Relaxed structures: Pm-3m SrTiO3(110) on P21/m TiS3(10-1)

3 cells of SrTiO3(110) on 2 of TiS3(10-1), with [1-11] along [010]; the film is strained by +0.7% and −0.1% in the plane and −0.1% along its normal. The learned potential PET-MAD placed the film on the substrate, for up to three pairs of terminations. DFT then relaxed up to 6 Å on each side of the interface, with the rest of the substrate held and the rest of the film rigid, and the same atoms of each slab alone.

The interface (63 O, 60 S, 21 Sr and 41 Ti atoms), relaxed in r2SCAN+rVV10:
185
Lattice="6.8057 0 0 0 9.5479 0 0 0 56" pbc="T T F"
S 0.852 6.166 7.436
S 4.255 6.166 7.436
S 0.847 2.989 7.617
S 4.25 2.989 7.617
S 2.553 8.893 7.756
S 5.955 8.893 7.756
Ti 2.552 4.705 8.285
Ti 5.955 4.705 8.285
Ti 0.85 7.973 9.308
Ti 4.253 7.973 9.308
S 2.553 0.204 9.605
S 5.956 0.204 9.605
S 0.852 3.477 9.613
S 4.255 3.477 9.613
S 2.554 6.388 10.105
S 5.957 6.388 10.105
S 0.851 8.185 11.973
S 4.253 8.185 11.973
S 2.552 1.445 12.36
S 5.955 1.445 12.36
S 0.851 4.786 12.35
S 4.253 4.786 12.35
Ti 2.552 6.562 12.688
Ti 5.955 6.562 12.688
Ti 0.851 0.463 13.891
Ti 4.253 0.463 13.891
S 2.552 2.239 14.228
S 5.955 2.239 14.228
S 0.851 5.58 14.218
S 4.253 5.58 14.218
S 2.552 8.388 14.605
S 5.955 8.388 14.605
S 0.851 0.649 16.538
S 4.253 0.649 16.538
S 2.552 3.457 16.925
S 5.955 3.457 16.925
S 0.851 6.798 16.914
S 4.253 6.798 16.914
Ti 2.552 8.574 17.252
Ti 5.955 8.574 17.252
Ti 0.851 2.474 18.455
Ti 4.253 2.474 18.455
S 2.552 4.25 18.792
S 5.955 4.25 18.792
S 0.851 7.592 18.782
S 4.253 7.592 18.782
S 2.552 0.852 19.169
S 5.955 0.852 19.169
S 0.851 2.661 21.102
S 4.253 2.661 21.102
S 2.552 5.469 21.489
S 5.955 5.469 21.489
S 0.851 8.81 21.479
S 4.253 8.81 21.479
Ti 2.552 1.038 21.816
Ti 5.955 1.038 21.816
Ti 0.851 4.486 23.019
Ti 4.253 4.486 23.019
S 0.851 0.056 23.346
S 4.253 0.056 23.346
S 2.552 6.262 23.357
S 5.955 6.262 23.357
S 2.54 2.858 23.731
S 5.968 2.861 23.74
S 4.259 4.682 25.572
S 0.843 4.68 25.675
S 4.326 1.314 26.01
S 6.089 7.371 26.051
S 0.872 1.275 26.215
S 2.518 7.681 26.203
Ti 2.562 3.075 26.355
Ti 5.941 3.085 26.405
Ti 4.304 6.441 27.38
Ti 0.861 6.449 27.739
S 4.149 2.083 27.894
S 5.899 8.303 27.868
S 0.83 2.238 28.021
S 2.638 4.907 28.108
S 2.652 8.19 28.187
S 5.845 4.869 28.368
O 0.886 6.47 29.814
O 5.558 0.018 30.054
O 3.369 3.138 30.116
Sr 5.512 2.34 30.873
O 2.942 0.557 31.006
O 0.783 3.825 30.977
Sr 3.085 5.456 31.01
Ti 6.599 5.563 30.979
O 5.181 6.95 30.956
Sr 0.85 8.662 31.028
Ti 2.164 2.361 31.094
Ti 4.388 8.761 31.081
O 0.612 1.352 32.22
O 5.192 4.529 32.206
O 2.897 7.702 32.226
O 0.647 6.179 32.458
O 5.177 9.277 32.626
O 2.89 2.917 32.657
Ti 6.537 0.712 33.746
Ti 4.269 3.871 33.743
O 3.054 5.428 33.739
Ti 2.006 7.072 33.74
Sr 3.12 0.682 33.829
O 5.341 2.26 33.767
Sr 0.827 3.892 33.785
Sr 5.386 7.035 33.799
O 0.808 8.628 33.763
O 0.868 1.509 35.066
O 5.391 4.69 35.067
O 3.129 7.853 35.068
O 3.148 3.103 35.229
O 0.838 6.26 35.161
O 5.398 9.465 35.218
O 3.112 0.693 36.511
Ti 1.978 2.284 36.511
Sr 5.381 2.284 36.511
O 0.844 3.876 36.511
Sr 3.112 5.467 36.511
Ti 6.515 5.467 36.511
O 5.381 7.058 36.511
Sr 0.844 8.65 36.511
Ti 4.247 8.65 36.511
O 0.844 1.489 37.89
O 3.112 3.08 37.89
O 5.381 4.671 37.89
O 0.844 6.263 37.89
O 3.112 7.854 37.89
O 5.381 9.445 37.89
Sr 3.112 0.693 39.269
Ti 6.515 0.693 39.269
O 5.381 2.284 39.269
Sr 0.844 3.876 39.269
Ti 4.247 3.876 39.269
O 3.112 5.467 39.269
Ti 1.978 7.058 39.269
Sr 5.381 7.058 39.269
O 0.844 8.65 39.269
O 0.844 1.489 40.647
O 3.112 3.08 40.647
O 5.381 4.671 40.647
O 0.844 6.263 40.647
O 3.112 7.854 40.647
O 5.381 9.445 40.647
O 3.112 0.693 42.026
Ti 1.978 2.284 42.026
Sr 5.381 2.284 42.026
O 0.844 3.876 42.026
Sr 3.112 5.467 42.026
Ti 6.515 5.467 42.026
O 5.381 7.058 42.026
Sr 0.844 8.65 42.026
Ti 4.247 8.65 42.026
O 0.844 1.489 43.405
O 3.112 3.08 43.405
O 5.381 4.671 43.405
O 0.844 6.263 43.405
O 3.112 7.854 43.405
O 5.381 9.445 43.405
Sr 3.143 0.705 44.751
Ti 6.571 0.725 44.793
O 5.368 2.276 44.783
Sr 0.875 3.887 44.751
Ti 4.302 3.907 44.793
O 3.099 5.458 44.783
Ti 2.034 7.09 44.793
Sr 5.412 7.07 44.751
O 0.83 8.641 44.783
O 2.97 2.978 46.016
O 0.701 6.16 46.016
O 5.238 9.343 46.016
O 0.69 1.389 46.281
O 5.227 4.572 46.281
O 2.958 7.754 46.281
Sr 5.447 2.331 47.518
Sr 3.179 5.513 47.518
Sr 0.91 8.696 47.518
Ti 2.212 2.435 47.564
Ti 6.749 5.617 47.564
Ti 4.481 8.8 47.564
O 2.983 0.603 47.679
O 0.715 3.785 47.679
O 5.252 6.968 47.679
O 5.618 0.07 48.598
O 3.349 3.253 48.598
O 1.081 6.435 48.598

The strained slab of Pm-3m SrTiO3(110) alone (63 O, 21 Sr and 21 Ti atoms), relaxed in r2SCAN+rVV10:
105
Lattice="6.8057 0 0 0 9.5479 0 0 0 32" pbc="T T F"
O 5.564 0.044 6.691
O 3.295 3.226 6.691
O 1.026 6.409 6.691
O 2.947 0.59 7.623
O 0.679 3.773 7.624
O 5.215 6.955 7.623
Sr 5.395 2.31 7.734
Ti 2.157 2.414 7.729
Sr 3.126 5.492 7.733
Ti 6.693 5.597 7.729
Sr 0.858 8.675 7.734
Ti 4.425 8.78 7.729
O 0.636 1.362 8.951
O 5.173 4.545 8.951
O 2.905 7.727 8.951
O 2.917 2.953 9.282
O 0.648 6.136 9.282
O 5.185 9.319 9.282
Sr 3.113 0.698 10.52
Ti 6.543 0.72 10.463
O 5.33 2.262 10.473
Sr 0.844 3.881 10.52
Ti 4.274 3.902 10.463
O 3.061 5.444 10.473
Ti 2.006 7.085 10.464
Sr 5.381 7.064 10.52
O 0.793 8.627 10.473
O 0.855 1.507 11.793
O 5.392 4.69 11.793
O 3.124 7.872 11.793
O 3.118 3.097 11.916
O 0.85 6.28 11.916
O 5.387 9.463 11.916
O 3.111 0.702 13.233
Ti 1.977 2.293 13.233
Sr 5.379 2.293 13.233
O 0.842 3.885 13.233
Sr 3.111 5.476 13.233
Ti 6.514 5.476 13.233
O 5.379 7.067 13.233
Sr 0.842 8.659 13.233
Ti 4.245 8.659 13.233
O 0.842 1.498 14.611
O 3.111 3.089 14.611
O 5.379 4.68 14.611
O 0.842 6.272 14.611
O 3.111 7.863 14.611
O 5.379 9.454 14.611
Sr 3.111 0.702 15.99
Ti 6.514 0.702 15.99
O 5.379 2.293 15.99
Sr 0.842 3.885 15.99
Ti 4.245 3.885 15.99
O 3.111 5.476 15.99
Ti 1.977 7.067 15.99
Sr 5.379 7.067 15.99
O 0.842 8.659 15.99
O 0.842 1.498 17.369
O 3.111 3.089 17.369
O 5.379 4.68 17.369
O 0.842 6.272 17.369
O 3.111 7.863 17.369
O 5.379 9.454 17.369
O 3.111 0.702 18.747
Ti 1.977 2.293 18.747
Sr 5.379 2.293 18.747
O 0.842 3.885 18.747
Sr 3.111 5.476 18.747
Ti 6.514 5.476 18.747
O 5.379 7.067 18.747
Sr 0.842 8.659 18.747
Ti 4.245 8.659 18.747
O 0.842 1.498 20.126
O 3.111 3.089 20.126
O 5.379 4.68 20.126
O 0.842 6.272 20.126
O 3.111 7.863 20.126
O 5.379 9.454 20.126
Sr 3.142 0.714 21.472
Ti 6.569 0.734 21.514
O 5.366 2.285 21.505
Sr 0.873 3.896 21.472
Ti 4.301 3.916 21.514
O 3.098 5.467 21.505
Ti 2.032 7.099 21.514
Sr 5.41 7.079 21.472
O 0.829 8.65 21.505
O 2.968 2.986 22.737
O 0.7 6.169 22.737
O 5.237 9.352 22.737
O 0.688 1.398 23.002
O 5.225 4.581 23.002
O 2.957 7.763 23.002
Sr 5.446 2.34 24.239
Sr 3.178 5.522 24.239
Sr 0.909 8.705 24.239
Ti 2.211 2.444 24.285
Ti 6.748 5.626 24.285
Ti 4.479 8.809 24.285
O 2.982 0.611 24.4
O 0.713 3.794 24.4
O 5.25 6.977 24.4
O 5.617 0.079 25.319
O 3.348 3.261 25.319
O 1.079 6.444 25.319
